Relaxed structures from a DFT study of the Al-terminated θ-CuAl2(110) / about 5 Å of melt-quenched TaN / Al-terminated θ-CuAl2(110) junction

They can include metastable forms and reference structures, such as a clean host or a free molecule. Learned potentials proposed many of the starting structures, and made any amorphous part.

One of the parted halves (32 Al and 16 Cu atoms), relaxed in r2SCAN with the first 28 atoms held:
48
Lattice="9.5987 0 0 -4.7994 8.4873 0 0 0 40" pbc="T T F"
Al -0.446 2.701 28.772
Al 4.353 2.701 28.772
Al -2.846 6.945 28.772
Al 1.954 6.945 28.772
Al 1.954 1.35 30.124
Al 6.753 1.35 30.124
Al 1.954 4.053 30.124
Al 6.753 4.053 30.124
Al -0.446 5.593 30.124
Al 4.353 5.593 30.124
Al -0.446 8.296 30.124
Al 4.353 8.296 30.124
Al -0.446 2.701 31.475
Al 4.353 2.701 31.475
Al -2.846 6.945 31.475
Al 1.954 6.945 31.475
Cu 0.754 0.579 32.246
Cu 3.153 0.579 32.246
Cu 5.553 0.579 32.246
Cu 7.953 0.579 32.246
Cu -1.646 4.823 32.246
Cu 0.754 4.823 32.246
Cu 3.153 4.823 32.246
Cu 5.553 4.823 32.246
Al 1.954 2.701 33.016
Al 6.753 2.701 33.016
Al -0.446 6.945 33.016
Al 4.353 6.945 33.016
Al -0.439 1.338 25.906
Al 4.361 1.336 25.905
Al -0.453 4.066 25.905
Al 4.345 4.065 25.906
Al -2.839 5.581 25.906
Al 1.961 5.581 25.907
Al -2.854 8.309 25.906
Al 1.947 8.311 25.905
Al 1.954 2.702 27.193
Al 6.753 2.701 27.192
Al -0.446 6.945 27.192
Al 4.353 6.945 27.193
Cu 0.754 0.58 28.037
Cu 3.154 0.579 28.029
Cu 5.553 0.58 28.036
Cu 7.953 0.58 28.028
Cu -1.646 4.823 28.036
Cu 0.754 4.823 28.029
Cu 3.154 4.824 28.037
Cu 5.553 4.823 28.028
